Relaxed structures from a DFT study of an N vacancy near the interface of SiO2 on GaN(1-100)

They can include metastable forms and reference structures, such as a clean host or a free molecule. Learned potentials proposed many of the starting structures, and made any amorphous part.

A periodic cell (Ga80H4N79O70Si35, charge -2, net moment 1 μB), relaxed in HSE06:
268
Lattice="12.7344 0 0 0 10.3688 0 -0.7418 0.9081 25.2844" pbc="T T T"
N 10.904 4.733 0.415
Ga 10.941 2.756 0.613
N 4.552 4.876 0.621
Ga 1.389 8.046 0.622
N 10.831 9.913 0.64
N 1.436 10.025 0.607
Ga 1.401 2.797 0.686
N 7.75 4.696 0.7
N 1.385 4.752 0.672
Ga 7.714 8.04 0.715
Ga 10.916 7.962 0.655
Ga 4.546 8.034 0.791
N 4.571 9.961 0.836
Ga 4.644 2.815 1.044
N 7.656 9.988 0.974
Ga 7.738 2.809 1.329
Ga 12.504 0.258 1.501
Ga 12.484 5.432 1.477
N 12.526 2.199 1.587
Ga 6.157 5.406 1.649
Ga 9.339 5.393 1.56
Ga 2.976 5.459 1.593
N 9.347 7.336 1.638
N 12.535 7.386 1.587
Ga 2.971 0.272 1.712
N 9.543 2.133 1.745
N 2.872 2.194 1.72
N 2.907 7.405 1.668
N 6.15 7.36 1.682
Ga 9.324 0.224 1.75
Ga 6.063 0.354 1.928
Ga 6.239 2.778 3.2
Ga 12.522 2.815 3.42
N 2.962 4.793 3.443
N 9.364 4.764 3.429
N 12.507 4.785 3.357
Ga 12.529 8.008 3.425
N 12.525 9.971 3.382
Ga 2.999 2.827 3.506
Ga 9.357 2.792 3.536
N 6.143 4.818 3.497
Ga 6.158 7.949 3.523
Ga 2.946 8.009 3.496
Ga 9.348 7.964 3.476
N 9.36 9.91 3.548
N 2.961 9.958 3.522
N 6.152 9.86 3.675
Ga 1.358 5.417 4.332
Ga 10.946 5.408 4.346
Ga 1.358 0.248 4.369
Ga 10.96 0.227 4.381
Ga 4.562 0.251 4.44
N 1.363 2.199 4.404
N 4.603 2.192 4.407
N 10.984 2.178 4.436
Ga 4.556 5.404 4.385
Ga 7.756 5.374 4.374
N 7.776 7.328 4.432
N 1.35 7.371 4.415
N 4.523 7.356 4.433
N 10.965 7.359 4.4
Ga 7.761 0.211 4.459
N 7.807 2.133 4.501
Ga 1.375 2.828 6.216
Ga 4.595 2.822 6.206
Ga 10.946 2.818 6.241
N 1.366 4.786 6.203
N 4.562 4.778 6.248
N 7.768 4.765 6.246
N 10.944 4.777 6.214
Ga 1.375 8.01 6.239
Ga 4.549 8.01 6.245
Ga 7.76 7.989 6.244
Ga 10.957 8.001 6.228
N 1.368 9.965 6.224
N 10.956 9.954 6.238
Ga 7.764 2.804 6.257
N 7.767 9.93 6.305
N 4.545 9.958 6.283
N 2.974 2.193 7.135
Ga 2.962 5.42 7.123
Ga 6.168 5.41 7.133
Ga 9.357 5.406 7.143
Ga 12.523 5.42 7.14
Ga 2.956 10.608 7.145
Ga 6.154 10.593 7.149
N -0.204 2.186 7.173
N 6.167 2.179 7.181
N 9.37 2.184 7.21
N -0.194 7.373 7.21
N 2.954 7.375 7.204
N 6.146 7.362 7.169
N 9.372 7.358 7.164
Ga -0.203 10.601 7.151
Ga 9.363 10.6 7.151
Ga 2.974 2.831 8.943
Ga -0.217 2.832 8.978
Ga 6.168 2.833 8.979
Ga 9.35 2.828 9.019
N -0.216 4.79 9
N 2.958 4.79 8.975
N 6.174 4.787 8.997
N 9.359 4.779 9.007
Ga -0.178 8.013 9.045
Ga 2.96 8.021 9.039
Ga 6.146 8.008 8.987
Ga 9.373 8.01 8.975
N -0.202 9.961 8.999
N 2.958 9.966 8.993
N 6.148 9.957 8.991
N 9.359 9.965 9.001
N 1.381 2.177 9.861
N 4.569 2.181 9.87
Ga 4.562 5.435 9.861
Ga 7.771 5.401 9.922
Ga 10.934 5.41 9.942
Ga 1.376 5.45 9.897
N 7.767 7.354 9.861
Ga 1.384 10.58 9.923
Ga 4.554 10.589 9.893
Ga 7.74 10.619 9.862
Ga 10.949 10.607 9.902
N 7.744 2.207 9.959
N 10.943 2.197 9.954
N 4.551 7.386 9.978
N 10.957 7.364 9.954
N 1.405 7.396 10.08
Ga 1.383 2.87 11.627
Ga 7.774 8.034 11.633
Ga 4.555 2.845 11.653
N 1.364 4.833 11.717
N 4.565 4.802 11.675
N 4.534 9.958 11.725
N 7.723 9.979 11.673
N 10.952 9.953 11.728
Ga 7.718 2.832 11.803
Ga 10.945 2.847 11.774
N 7.791 4.775 11.8
N 10.91 4.796 11.808
Ga 4.579 8.023 11.826
Ga 10.958 8.006 11.761
N 1.388 9.932 11.758
Ga 1.411 8.011 11.992
N 2.954 2.228 12.518
N -0.156 2.147 12.615
N 9.341 2.147 12.642
Ga 2.988 5.408 12.642
Ga 6.15 5.375 12.639
N 6.252 7.333 12.607
N 9.321 7.423 12.646
Ga 9.326 10.582 12.582
N 6.093 2.14 12.722
Ga -0.21 5.368 12.742
Ga -0.198 10.545 12.684
Ga 6.135 10.545 12.653
Ga 2.963 10.614 12.706
Ga 9.345 5.441 12.802
N -0.241 7.324 12.903
N 3.107 7.368 13.095
H 9.367 2.415 13.625
O 2.891 4.446 14.147
Si 0.047 2.764 14.239
Si 2.899 2.862 14.153
O 5.986 4.41 14.175
Si 6.374 7.969 14.244
Si 9.217 8.184 14.243
O 6.098 9.538 14.182
O 9.163 9.777 14.183
H 2.884 10.292 14.192
Si 5.756 2.84 14.317
O -0.18 4.342 14.25
O -0.226 9.615 14.264
Si 12.148 8.078 14.498
O 9.468 5.051 14.591
O 1.515 2.307 14.785
O 4.275 2.356 14.817
O 5.213 7.087 14.943
Si 3.634 7.482 14.861
O 7.83 7.608 14.884
O 10.604 7.763 14.931
O 11.663 1.933 15.056
O 6.668 2.169 15.435
O 0.155 7.384 15.747
O 3.678 8.912 15.669
O 2.844 6.449 15.814
Si 9.364 4.724 16.157
O 7.9 4.158 16.503
Si 11.363 2.297 16.595
O 10.385 3.549 16.589
Si 7.254 2.735 16.822
O 8.227 1.52 17.164
O 0.021 2.702 17.286
O 9.613 5.878 17.257
Si 3.889 9.149 17.274
O 10.75 1.033 17.384
Si 2.781 6.402 17.442
Si 0.094 7.579 17.364
O 0.404 9.149 17.579
O 2.788 10.279 17.645
O 1.241 6.57 17.905
O 3.628 7.688 17.938
O 5.273 9.617 17.989
O 6.267 3.004 18.052
O 3.407 5.074 18.105
Si 9.353 1.104 18.199
O 11.481 7.29 18.179
Si 1.445 9.96 18.493
Si 10.113 6.557 18.629
Si 0.445 2.477 18.826
O 8.999 10.056 18.799
O 0.811 0.933 19.076
O 1.685 3.409 19.096
O 8.935 7.545 19.113
O 9.448 2.268 19.315
Si 3.104 4.059 19.341
Si 5.768 2.593 19.526
O 4.19 2.886 19.468
Si 5.612 9.873 19.584
O 1.862 8.96 19.663
O 6.059 1.038 19.774
O 11.984 2.929 19.788
Si 8.531 8.922 19.832
O 10.437 5.638 19.939
O 6.914 8.993 20.025
Si 10.61 2.408 20.44
O 4.282 9.657 20.5
O 6.491 3.39 20.73
O 3.041 4.802 20.755
Si 2.925 8.812 20.86
O 10.877 0.917 20.954
O 3.45 7.316 20.966
O 8.177 5.351 21.146
O 9.391 9.117 21.196
Si 9.776 5.113 21.34
O 5.47 5.718 21.252
O 10.105 3.527 21.473
Si 6.733 4.75 21.575
Si 3.882 5.904 21.558
O 12.001 9.006 21.815
Si 10.661 9.934 21.818
O 2.008 9.184 22.118
O 10.377 5.793 22.705
Si 0.545 9.303 22.815
O 3.43 5.794 23.103
O 0.258 10.876 23.148
O 6.799 4.582 23.18
O 10.366 10.47 23.293
O 2.595 0.919 23.84
O 8.125 0.987 23.912
O 8.275 6.567 23.887
O 5.395 11.211 23.939
O 5.626 6.706 24.041
Si 9.871 6.48 24.113
O 0.549 8.425 24.157
Si 9.7 1.127 24.321
Si 1.065 1.298 24.285
Si 6.923 5.796 24.268
O 10.168 2.655 24.357
O 0.72 2.85 24.36
Si 4.038 6.602 24.372
O 10.404 7.954 24.361
O 3.54 8.113 24.47
H 7.051 8.728 24.481
Si 3.967 1.347 24.575
Si 6.763 1.33 24.711
O 3.909 2.933 24.686
O 6.654 2.873 25.041
H 0.683 6.003 24.996

A periodic cell (Ga80H4N79O70Si35, charge +3), relaxed in HSE06:
268
Lattice="12.7344 0 0 0 10.3688 0 -0.7418 0.9081 25.2844" pbc="T T T"
N 10.899 4.759 0.423
Ga 10.975 2.809 0.571
N 4.577 4.878 0.625
Ga 10.982 8.005 0.594
Ga 1.389 8.099 0.593
N 10.846 9.961 0.594
N 1.479 10.099 0.591
Ga 1.377 2.854 0.69
Ga 4.462 2.97 0.659
N 7.695 4.618 0.725
N 1.395 4.797 0.666
Ga 4.505 8.078 0.788
N 4.633 10.038 0.791
N 7.68 9.969 0.865
Ga 7.743 8.01 0.98
Ga 7.766 2.8 1.058
Ga 12.535 0.283 1.505
Ga 12.496 5.482 1.487
N 9.383 2.151 1.623
N 12.514 2.23 1.587
N 3.014 2.266 1.64
Ga 9.389 5.381 1.554
Ga 2.942 5.527 1.609
N 9.37 7.336 1.585
N 12.546 7.434 1.574
Ga 9.376 0.211 1.693
Ga 2.979 0.308 1.688
Ga 6.134 5.43 1.679
N 6.129 7.375 1.676
N 2.914 7.462 1.664
Ga 6.133 0.199 1.821
O 6.185 2.186 1.823
N 12.51 4.819 3.339
Ga 12.525 2.86 3.433
N 2.974 4.835 3.418
N 9.354 4.786 3.393
Ga 12.539 8.038 3.429
N 12.53 9.999 3.355
Ga 9.389 2.842 3.524
Ga 2.969 2.887 3.496
N 6.153 4.793 3.478
Ga 9.377 7.997 3.509
Ga 2.934 8.052 3.511
N 2.974 10.009 3.475
N 9.35 9.951 3.481
Ga 6.14 8.015 3.583
N 6.154 9.976 3.584
Ga 6.152 2.882 3.7
Ga 10.975 0.236 4.385
Ga 1.356 0.268 4.379
N 1.373 2.225 4.353
N 4.544 2.209 4.415
N 7.784 2.196 4.399
N 10.959 2.194 4.374
Ga 7.781 5.433 4.402
Ga 10.961 5.433 4.364
Ga 1.353 5.452 4.358
Ga 4.531 5.454 4.421
N 1.357 7.402 4.398
N 4.534 7.398 4.413
N 7.767 7.378 4.391
N 10.964 7.383 4.372
Ga 7.784 0.234 4.462
Ga 4.527 0.255 4.471
Ga 1.368 2.844 6.226
Ga 10.942 2.836 6.244
N 1.366 4.798 6.178
N 4.561 4.796 6.223
N 7.764 4.787 6.209
N 10.937 4.789 6.183
N 1.371 9.982 6.194
N 10.95 9.969 6.199
Ga 4.55 2.846 6.29
Ga 7.776 2.837 6.288
Ga 1.371 8.026 6.262
Ga 4.542 8.022 6.294
Ga 7.762 8.012 6.282
Ga 10.962 8.015 6.253
N 4.549 9.972 6.257
N 7.762 9.964 6.252
N 2.954 2.194 7.127
N 6.167 2.195 7.135
N 12.521 2.192 7.129
N 6.151 7.376 7.15
N 9.367 7.372 7.141
N 9.359 2.19 7.159
Ga 2.949 5.433 7.152
Ga 6.167 5.427 7.164
Ga 9.361 5.421 7.167
Ga 12.52 5.428 7.158
N -0.198 7.38 7.188
N 2.951 7.385 7.188
Ga -0.204 10.606 7.164
Ga 2.946 10.608 7.174
Ga 6.153 10.606 7.171
Ga 9.368 10.602 7.167
Ga -0.224 2.828 8.984
Ga 2.962 2.829 8.98
Ga 6.167 2.833 9.001
Ga 9.343 2.826 9.032
N -0.222 4.784 8.975
N 2.956 4.785 8.959
N 6.173 4.784 8.977
N 9.352 4.776 8.983
Ga 6.143 8.007 9.021
Ga 9.373 8.008 9.002
N -0.205 9.958 8.974
N 2.956 9.962 8.979
N 6.146 9.957 8.968
N 9.354 9.963 8.974
Ga -0.179 8.01 9.07
Ga 2.954 8.018 9.073
N 1.368 2.166 9.845
N 4.569 2.174 9.855
N 7.74 2.2 9.939
N 10.935 2.189 9.923
Ga 1.369 5.444 9.913
Ga 4.559 5.428 9.883
Ga 7.77 5.394 9.948
N 7.765 7.347 9.85
N 10.953 7.356 9.941
Ga 1.377 10.57 9.943
Ga 4.551 10.582 9.914
Ga 7.738 10.613 9.881
Ga 10.948 10.597 9.915
Ga 10.931 5.402 9.957
N 4.551 7.379 9.968
N 1.398 7.389 10.068
Ga 1.371 2.854 11.639
Ga 4.556 2.827 11.675
N 1.358 4.816 11.706
N 4.562 4.784 11.671
Ga 7.772 8.018 11.652
N 4.533 9.943 11.718
N 10.947 9.937 11.715
N 7.72 9.963 11.664
Ga 7.71 2.818 11.826
Ga 10.941 2.834 11.779
N 7.787 4.76 11.792
N 10.906 4.781 11.792
Ga 10.958 7.989 11.782
N 1.382 9.915 11.751
Ga 4.574 8.009 11.854
Ga 1.411 7.999 12.033
N 2.946 2.207 12.504
N -0.17 2.129 12.604
N 9.338 2.129 12.629
N 6.247 7.314 12.601
N 9.32 7.404 12.642
Ga 9.325 10.564 12.592
N 6.094 2.121 12.73
Ga 2.982 5.392 12.652
Ga 6.145 5.359 12.659
Ga -0.204 10.529 12.696
Ga 6.133 10.528 12.67
Ga 2.959 10.599 12.716
Ga -0.214 5.354 12.751
Ga 9.345 5.425 12.816
N -0.244 7.307 12.906
N 3.096 7.351 13.092
H 9.372 2.4 13.612
O 2.874 4.423 14.142
Si 0.032 2.744 14.24
Si 2.883 2.84 14.152
O -0.184 4.322 14.24
O 5.983 4.384 14.177
O 6.087 9.512 14.179
O 9.15 9.755 14.18
H 2.888 10.247 14.194
Si 5.743 2.819 14.344
Si 6.369 7.945 14.253
Si 9.211 8.163 14.254
O -0.228 9.594 14.261
Si 12.143 8.061 14.52
O 9.494 5.011 14.583
O 1.5 2.271 14.764
O 4.256 2.324 14.802
O 5.202 7.057 14.93
Si 3.627 7.461 14.882
O 7.825 7.576 14.879
O 10.599 7.739 14.932
O 11.646 1.922 15.057
O 6.614 2.15 15.492
O 3.675 8.889 15.688
O 2.84 6.423 15.827
O 0.149 7.371 15.768
Si 9.38 4.697 16.155
O 7.918 4.121 16.483
Si 11.383 2.287 16.605
O 10.421 3.553 16.626
Si 7.265 2.717 16.848
O 8.227 1.482 17.164
O 9.593 5.87 17.248
O 0.062 2.661 17.281
Si 3.883 9.121 17.292
O 10.768 1.031 17.41
Si 0.088 7.546 17.388
Si 2.776 6.378 17.454
O 0.388 9.116 17.626
O 2.784 10.243 17.689
O 1.239 6.541 17.926
O 3.624 7.663 17.967
O 5.273 9.594 18.005
O 6.359 3.022 18.145
O 3.411 5.056 18.131
Si 9.357 1.079 18.192
O 11.481 7.244 18.217
Si 1.434 9.932 18.52
Si 10.099 6.526 18.619
Si 0.459 2.45 18.826
O 9.027 10.027 18.81
O 0.813 0.908 19.121
O 8.926 7.501 19.146
O 1.686 3.386 19.162
O 9.423 2.23 19.338
Si 3.114 4.025 19.343
O 4.206 2.858 19.477
Si 5.778 2.557 19.559
Si 5.624 9.847 19.582
O 1.849 8.934 19.714
O 6.07 1.007 19.82
O 11.978 2.925 19.765
Si 8.531 8.895 19.817
O 10.381 5.59 19.949
O 6.922 8.973 20.057
Si 10.617 2.397 20.41
O 4.311 9.62 20.534
O 3.102 4.764 20.785
O 6.428 3.32 20.863
Si 2.938 8.818 20.873
O 10.907 0.922 20.979
O 3.432 7.316 21.116
O 9.383 9.098 21.212
Si 9.769 5.054 21.339
O 8.157 5.284 21.308
O 5.51 5.721 21.416
O 10.118 3.484 21.501
Si 3.898 5.88 21.573
Si 6.715 4.673 21.658
O 12.012 9.027 21.849
Si 10.656 9.928 21.773
O 2.056 9.266 22.161
O 10.332 5.758 22.74
Si 0.572 9.345 22.793
O 3.512 5.734 23.174
O 0.283 10.925 23.172
O 10.303 10.461 23.278
O 6.774 4.532 23.351
O 2.657 1.147 23.839
O 5.415 11.021 23.806
O 8.127 1.262 23.924
O 8.253 6.682 24.019
Si 9.879 6.505 24.089
O 5.681 6.866 24.16
O 0.573 8.476 24.159
H 7.131 9.257 24.246
Si 9.764 1.202 24.259
Si 1.085 1.386 24.256
O 10.245 2.717 24.339
Si 6.917 5.854 24.267
Si 4.068 6.658 24.348
O 10.439 7.965 24.344
O 0.781 2.947 24.369
Si 6.884 10.769 24.405
Si 4.091 1.339 24.489
O 3.526 8.141 24.493
O 4.484 2.892 24.66
H 0.682 6.039 24.984

A periodic cell (Ga80H4N79O70Si35, net moment 1 μB), relaxed in HSE06:
268
Lattice="12.7344 0 0 0 10.3688 0 -0.7418 0.9081 25.2844" pbc="T T T"
N 10.904 4.729 0.415
Ga 10.948 2.771 0.621
N 4.578 4.875 0.646
Ga 10.933 7.955 0.635
Ga 1.393 8.075 0.61
N 10.86 9.923 0.63
N 1.483 10.068 0.597
Ga 7.766 2.556 0.651
Ga 1.395 2.827 0.703
N 7.704 4.517 0.681
N 1.403 4.776 0.675
Ga 7.755 8.04 0.651
Ga 4.509 2.96 0.81
Ga 4.562 8.067 0.795
N 4.638 10.052 0.809
N 7.715 10.015 0.918
Ga 12.532 0.258 1.51
Ga 9.334 5.35 1.535
Ga 12.486 5.453 1.483
N 12.53 2.206 1.597
Ga 6.199 5.428 1.647
Ga 2.958 5.518 1.614
N 9.335 7.314 1.594
N 12.549 7.406 1.576
Ga 9.382 0.221 1.744
Ga 2.989 0.294 1.704
N 2.987 2.249 1.697
N 9.393 2.163 1.667
N 6.183 7.383 1.659
N 2.931 7.456 1.661
O 6.103 2.196 1.836
Ga 6.153 0.198 1.856
N 12.51 4.799 3.347
Ga 12.515 2.838 3.436
N 2.973 4.824 3.433
N 9.351 4.778 3.4
Ga 12.532 8.017 3.426
N 12.535 9.981 3.372
Ga 9.364 2.829 3.476
Ga 2.962 2.873 3.525
N 6.159 4.792 3.471
Ga 2.947 8.035 3.507
Ga 6.169 7.987 3.522
Ga 9.354 7.963 3.451
N 9.362 9.925 3.524
N 2.974 9.992 3.498
Ga 6.166 2.87 3.641
N 6.151 9.953 3.617
Ga 10.947 5.421 4.346
Ga 10.971 0.227 4.388
Ga 1.355 0.254 4.381
N 1.362 2.211 4.385
N 4.553 2.205 4.433
N 7.778 2.18 4.414
N 10.948 2.186 4.389
Ga 1.351 5.439 4.352
Ga 4.55 5.446 4.403
Ga 7.781 5.42 4.389
N 1.361 7.39 4.405
N 4.55 7.389 4.413
N 7.769 7.364 4.41
N 10.957 7.371 4.376
Ga 4.537 0.247 4.472
Ga 7.787 0.22 4.46
Ga 1.364 2.837 6.229
Ga 10.938 2.829 6.227
N 1.367 4.792 6.193
N 4.564 4.793 6.231
N 7.765 4.779 6.222
N 10.938 4.784 6.192
Ga 10.957 8.005 6.23
N 1.372 9.973 6.213
N 10.955 9.961 6.221
Ga 4.559 2.841 6.275
Ga 7.774 2.827 6.264
Ga 1.373 8.017 6.253
Ga 4.551 8.013 6.269
Ga 7.763 8.004 6.259
N 4.549 9.966 6.275
N 7.764 9.957 6.273
N 2.958 2.192 7.14
N 12.517 2.189 7.148
Ga 2.954 5.43 7.14
Ga 12.518 5.424 7.148
N 6.169 2.191 7.154
N 9.357 2.187 7.173
Ga 6.17 5.423 7.151
Ga 9.36 5.416 7.153
N -0.198 7.376 7.197
N 2.957 7.382 7.197
N 6.153 7.373 7.163
N 9.368 7.368 7.153
Ga -0.204 10.602 7.16
Ga 2.949 10.605 7.168
Ga 6.156 10.601 7.165
Ga 9.369 10.599 7.161
Ga -0.225 2.83 8.978
Ga 2.964 2.831 8.968
Ga 6.169 2.834 8.99
Ga 9.344 2.827 9.018
N -0.221 4.787 8.989
N 2.957 4.788 8.97
N 6.173 4.787 8.989
N 9.354 4.778 8.994
Ga 6.145 8.008 9.007
Ga 9.373 8.008 8.987
N -0.203 9.959 8.99
N 2.958 9.964 8.993
N 6.148 9.959 8.983
N 9.355 9.965 8.989
Ga -0.179 8.009 9.055
Ga 2.958 8.018 9.059
N 1.37 2.171 9.856
N 4.57 2.178 9.864
N 7.742 2.204 9.95
N 10.934 2.193 9.937
Ga 1.371 5.448 9.905
Ga 4.56 5.433 9.874
Ga 7.771 5.399 9.935
Ga 10.931 5.406 9.95
N 7.767 7.352 9.861
Ga 1.379 10.573 9.937
Ga 4.553 10.586 9.908
Ga 7.74 10.616 9.875
Ga 10.948 10.601 9.909
N 4.552 7.383 9.98
N 10.955 7.36 9.951
N 1.402 7.393 10.079
Ga 1.375 2.863 11.633
Ga 7.773 8.027 11.646
Ga 4.556 2.838 11.663
N 1.36 4.825 11.714
N 4.564 4.795 11.676
N 10.949 9.946 11.725
N 4.534 9.951 11.727
N 7.722 9.972 11.673
Ga 7.714 2.827 11.812
Ga 10.941 2.841 11.773
N 7.789 4.769 11.798
N 10.906 4.789 11.803
Ga 4.576 8.016 11.845
Ga 10.958 7.997 11.772
N 1.385 9.924 11.761
Ga 1.411 8.004 12.013
N 2.95 2.219 12.514
N -0.164 2.138 12.612
N 9.339 2.139 12.638
Ga 2.984 5.402 12.648
Ga 6.147 5.369 12.65
N 6.251 7.326 12.612
Ga 9.326 10.575 12.589
N 6.093 2.132 12.727
Ga -0.213 5.361 12.747
N 9.321 7.415 12.651
Ga -0.202 10.536 12.692
Ga 6.135 10.537 12.665
Ga 2.962 10.607 12.714
Ga 9.344 5.434 12.81
N -0.243 7.315 12.91
N 3.105 7.359 13.108
H 9.368 2.413 13.619
O 2.881 4.437 14.147
Si 0.039 2.755 14.239
Si 2.891 2.853 14.154
O -0.186 4.333 14.249
O 5.985 4.4 14.18
O 6.094 9.529 14.188
O 9.162 9.768 14.187
H 2.891 10.277 14.198
Si 5.75 2.832 14.327
Si 6.374 7.96 14.254
Si 9.217 8.176 14.252
O -0.228 9.605 14.269
Si 12.146 8.069 14.511
O 9.464 5.027 14.591
O 1.507 2.294 14.779
O 4.267 2.346 14.815
Si 3.635 7.467 14.878
O 7.83 7.598 14.89
O 10.603 7.751 14.94
O 5.214 7.076 14.951
O 11.653 1.928 15.057
O 6.65 2.159 15.454
O 3.673 8.896 15.688
O 2.854 6.43 15.836
O 0.154 7.377 15.761
Si 9.363 4.71 16.159
O 7.904 4.139 16.516
Si 11.366 2.292 16.597
O 10.392 3.547 16.609
Si 7.253 2.72 16.834
O 8.216 1.493 17.174
O 0.032 2.684 17.284
O 9.605 5.875 17.252
Si 3.889 9.133 17.289
O 10.753 1.031 17.395
Si 0.094 7.56 17.378
Si 2.783 6.389 17.461
O 0.4 9.131 17.606
O 2.793 10.262 17.677
O 1.243 6.555 17.922
O 3.625 7.677 17.967
O 5.281 9.595 18.001
O 6.286 2.997 18.085
O 3.414 5.07 18.144
Si 9.352 1.088 18.198
O 11.486 7.262 18.204
Si 1.442 9.948 18.509
Si 10.109 6.537 18.625
Si 0.443 2.466 18.825
O 9.021 10.039 18.814
O 0.812 0.925 19.094
O 1.673 3.407 19.125
O 8.939 7.521 19.138
O 9.431 2.248 19.327
Si 3.102 4.032 19.353
Si 5.758 2.56 19.534
O 4.18 2.85 19.47
Si 5.627 9.846 19.587
O 1.853 8.956 19.696
O 6.059 1.012 19.798
O 11.975 2.925 19.781
Si 8.545 8.906 19.838
O 10.403 5.6 19.94
O 6.931 8.977 20.047
Si 10.608 2.397 20.428
O 4.308 9.612 20.52
O 6.447 3.349 20.781
O 3.068 4.746 20.794
Si 2.937 8.798 20.863
O 10.89 0.914 20.964
O 3.421 7.286 21.009
O 8.158 5.306 21.227
O 9.408 9.1 21.212
Si 9.768 5.077 21.339
O 5.476 5.708 21.345
O 10.102 3.497 21.491
Si 6.714 4.698 21.609
Si 3.873 5.877 21.573
O 12.037 9.021 21.817
Si 10.681 9.925 21.802
O 2.057 9.206 22.148
O 10.358 5.77 22.712
Si 0.579 9.326 22.802
O 3.439 5.774 23.143
O 0.31 10.909 23.148
O 6.773 4.515 23.256
O 10.41 10.455 23.3
O 2.659 1.013 23.833
O 5.496 0.932 23.904
O 8.198 1.097 23.877
O 8.265 6.572 23.942
Si 9.879 6.472 24.102
O 5.641 6.742 24.081
O 0.568 8.46 24.158
Si 9.782 1.147 24.301
Si 1.107 1.34 24.271
Si 6.913 5.797 24.259
O 10.415 7.943 24.35
O 10.249 2.674 24.373
O 0.813 2.902 24.379
Si 4.049 6.622 24.365
H 7.041 8.784 24.412
Si 4.051 1.394 24.516
O 3.541 8.12 24.5
O 4.168 2.989 24.605
Si 6.854 1.441 24.68
H 0.692 6.016 24.993
